Relaxed surfaces of VMoTi2C4 (R-3m)

Miller indices refer to the conventional cell with roughly a = 3.0 Å, c = 29.9 Å. A slab's termination, or an adsorbate's site, needn't be the most stable one. Unless it was free, the lattice is the bulk crystal's, which may come from another functional.

A (01-18) slab (20 C, 5 Mo, 10 Ti and 5 V atoms), relaxed in r2SCAN:
40
Lattice="3.0197 0 0 0 12.1566 0 0 0 23.3437" pbc="T T F"
C 0 0.058 7.261
C 0 3.13 7.344
C 0 6.21 7.43
C 0 9.085 7.385
Ti 1.51 10.667 7.436
Mo 1.51 1.59 7.517
Ti 1.51 4.67 7.495
V 1.51 7.644 7.6
Mo 0 0.042 9.513
C 1.51 1.644 9.486
C 1.51 4.687 9.549
C 1.51 7.628 9.519
C 1.51 10.679 9.491
Ti 0 3.211 9.596
V 0 6.113 9.61
Ti 0 9.192 9.561
C 0 6.137 11.646
C 0 0.129 11.663
Ti 1.51 1.654 11.659
C 0 3.174 11.698
V 1.51 4.656 11.672
Ti 1.51 7.657 11.685
C 0 9.182 11.68
Mo 1.51 10.734 11.672
V 0 3.199 13.734
Ti 0 6.101 13.747
Ti 0 0.12 13.783
C 1.51 1.683 13.825
C 1.51 4.624 13.794
Mo 0 9.269 13.831
C 1.51 7.667 13.858
C 1.51 10.789 13.853
V 1.51 1.668 15.744
Ti 1.51 4.641 15.849
Mo 1.51 7.722 15.827
C 0 3.101 15.914
Ti 1.51 10.801 15.908
C 0 0.226 15.958
C 0 6.181 15.999
C 0 9.254 16.082
